Relaxed structures: Fm-3m TbN(100) on Pnma GeS(100)

4 cells of TbN(100) on 3 of GeS(100), with [011] along [010]; the film is strained by +3.6% and −4.9% in the plane and +0.3% along its normal. The learned potential PET-MAD placed the film on the substrate, for up to three pairs of terminations. DFT then relaxed up to 6 Å on each side of the interface, with the rest of the substrate held and the rest of the film rigid, and the same atoms of each slab alone.

The interface (30 Ge, 36 N, 30 S and 36 Tb atoms), relaxed in r2SCAN+rVV10:
132
Lattice="3.6021 0 0 0 13.2279 0 0 0 60.48" pbc="T T F"
Ge 2.701 2.646 7.178
Ge 2.701 7.055 7.178
Ge 2.701 11.465 7.178
S 0.903 4.247 7.489
S 0.903 8.656 7.489
S 0.903 13.065 7.489
S 2.705 2.056 9.52
S 2.705 6.465 9.52
S 2.705 10.875 9.52
Ge 0.904 0.457 9.822
Ge 0.904 4.867 9.822
Ge 0.904 9.276 9.822
Ge 2.702 3.83 12.543
Ge 2.702 8.24 12.543
Ge 2.702 12.649 12.543
S 0.9 2.235 12.839
S 0.9 6.644 12.839
S 0.9 11.054 12.839
S 2.702 0.03 14.908
S 2.702 4.44 14.908
S 2.702 8.849 14.908
Ge 0.9 1.626 15.204
Ge 0.9 6.035 15.204
Ge 0.9 10.444 15.204
Ge 2.702 2.784 17.802
Ge 2.702 7.193 17.802
Ge 2.702 11.602 17.802
S 0.9 4.379 18.098
S 0.9 8.788 18.098
S 0.9 13.197 18.098
S 2.702 2.174 20.168
S 2.702 6.584 20.168
S 2.702 10.993 20.168
Ge 0.9 0.579 20.463
Ge 0.9 4.988 20.463
Ge 0.9 9.398 20.463
Ge 2.702 3.83 23.062
Ge 2.702 8.24 23.062
Ge 2.702 12.649 23.062
S 0.9 2.235 23.357
S 0.9 6.644 23.357
S 0.9 11.054 23.357
S 2.702 0.03 25.427
S 2.702 4.44 25.427
S 2.702 8.849 25.427
Ge 0.9 1.626 25.722
Ge 0.9 6.035 25.722
Ge 0.9 10.444 25.722
Ge 2.7 7.545 27.831
Ge 2.702 3.184 28.239
S 0.898 8.941 28.427
S 0.9 4.666 28.584
Ge 2.701 11.55 28.694
S 0.9 13.209 28.829
S 2.7 2.416 30.822
Ge 0.899 0.855 31.016
S 2.7 6.835 31.013
S 2.7 11.009 31.1
Ge 0.899 9.214 31.505
Ge 0.899 5.391 31.675
N 0.898 9.065 33.553
Tb 2.7 0.662 33.68
Tb 2.7 3.842 33.654
N 0.899 5.752 33.706
Tb 2.7 7.325 33.72
Tb 2.7 10.751 33.813
N 0.898 2.376 33.888
N 0.899 12.296 33.979
N 2.7 4.045 36.121
Tb 0.899 5.647 36.132
N 2.7 7.346 36.109
N 2.7 0.719 36.204
Tb 0.899 2.352 36.175
Tb 0.899 9 36.217
N 2.7 10.591 36.203
Tb 0.899 12.33 36.228
Tb 2.7 0.718 38.642
N 0.899 2.372 38.642
Tb 2.7 4.025 38.642
N 0.899 5.679 38.642
Tb 2.7 7.332 38.642
N 0.899 8.986 38.642
Tb 2.7 10.639 38.642
N 0.899 12.293 38.642
N 2.7 0.718 41.106
Tb 0.899 2.372 41.106
N 2.7 4.025 41.106
Tb 0.899 5.679 41.106
N 2.7 7.332 41.106
Tb 0.899 8.986 41.106
N 2.7 10.639 41.106
Tb 0.899 12.293 41.106
Tb 2.7 0.718 43.57
N 0.899 2.372 43.57
Tb 2.7 4.025 43.57
N 0.899 5.679 43.57
Tb 2.7 7.332 43.57
N 0.899 8.986 43.57
Tb 2.7 10.639 43.57
N 0.899 12.293 43.57
N 2.7 0.718 46.034
Tb 0.899 2.372 46.034
N 2.7 4.025 46.034
Tb 0.899 5.679 46.034
N 2.7 7.332 46.034
Tb 0.899 8.986 46.034
N 2.7 10.639 46.034
Tb 0.899 12.293 46.034
Tb 2.7 0.718 48.498
N 0.899 2.372 48.498
Tb 2.7 4.025 48.498
N 0.899 5.679 48.498
Tb 2.7 7.332 48.498
N 0.899 8.986 48.498
Tb 2.7 10.639 48.498
N 0.899 12.293 48.498
Tb 0.902 2.373 50.942
Tb 0.902 5.68 50.942
Tb 0.902 8.987 50.942
Tb 0.902 12.294 50.942
N 2.694 0.717 50.957
N 2.694 4.024 50.957
N 2.694 7.331 50.957
N 2.694 10.638 50.957
Tb 2.699 0.717 53.318
N 0.895 2.37 53.279
Tb 2.699 4.024 53.318
N 0.895 5.677 53.279
Tb 2.699 7.331 53.318
N 0.895 8.983 53.279
Tb 2.699 10.638 53.318
N 0.895 12.291 53.279

The strained slab of Fm-3m TbN(100) alone (36 N and 36 Tb atoms), relaxed in r2SCAN+rVV10:
72
Lattice="3.6021 0 0 0 13.2279 0 0 0 33.6" pbc="T T F"
Tb 2.702 0.702 7.018
Tb 2.702 4.009 7.019
Tb 2.702 7.316 7.019
Tb 2.703 10.623 7.018
N 0.898 2.358 7.076
N 0.898 5.665 7.076
N 0.898 8.972 7.076
N 0.898 12.279 7.076
N 2.701 0.703 9.386
Tb 0.901 2.356 9.414
N 2.701 4.01 9.386
Tb 0.901 5.662 9.414
N 2.701 7.317 9.386
Tb 0.901 8.97 9.414
N 2.701 10.624 9.386
Tb 0.901 12.277 9.414
Tb 2.702 0.703 11.873
N 0.901 2.356 11.873
Tb 2.702 4.01 11.873
N 0.901 5.663 11.873
Tb 2.702 7.317 11.873
N 0.901 8.97 11.873
Tb 2.702 10.624 11.873
N 0.901 12.277 11.873
N 2.702 0.703 14.338
Tb 0.901 2.356 14.338
N 2.702 4.01 14.338
Tb 0.901 5.663 14.338
N 2.702 7.317 14.338
Tb 0.901 8.97 14.338
N 2.702 10.624 14.338
Tb 0.901 12.277 14.338
Tb 2.702 0.703 16.802
N 0.901 2.356 16.802
Tb 2.702 4.01 16.802
N 0.901 5.663 16.802
Tb 2.702 7.317 16.802
N 0.901 8.97 16.802
Tb 2.702 10.624 16.802
N 0.901 12.277 16.802
N 2.702 0.703 19.266
Tb 0.901 2.356 19.266
N 2.702 4.01 19.266
Tb 0.901 5.663 19.266
N 2.702 7.317 19.266
Tb 0.901 8.97 19.266
N 2.702 10.624 19.266
Tb 0.901 12.277 19.266
Tb 2.702 0.703 21.73
N 0.901 2.356 21.73
Tb 2.702 4.01 21.73
N 0.901 5.663 21.73
Tb 2.702 7.317 21.73
N 0.901 8.97 21.73
Tb 2.702 10.624 21.73
N 0.901 12.277 21.73
N 2.697 0.702 24.189
Tb 0.904 2.357 24.174
N 2.697 4.009 24.189
Tb 0.904 5.664 24.174
N 2.697 7.316 24.189
Tb 0.904 8.971 24.174
N 2.697 10.623 24.189
Tb 0.904 12.278 24.174
Tb 2.701 0.702 26.55
N 0.897 2.354 26.511
Tb 2.701 4.008 26.55
N 0.897 5.661 26.511
Tb 2.701 7.316 26.55
N 0.897 8.968 26.511
Tb 2.701 10.622 26.55
N 0.897 12.275 26.511
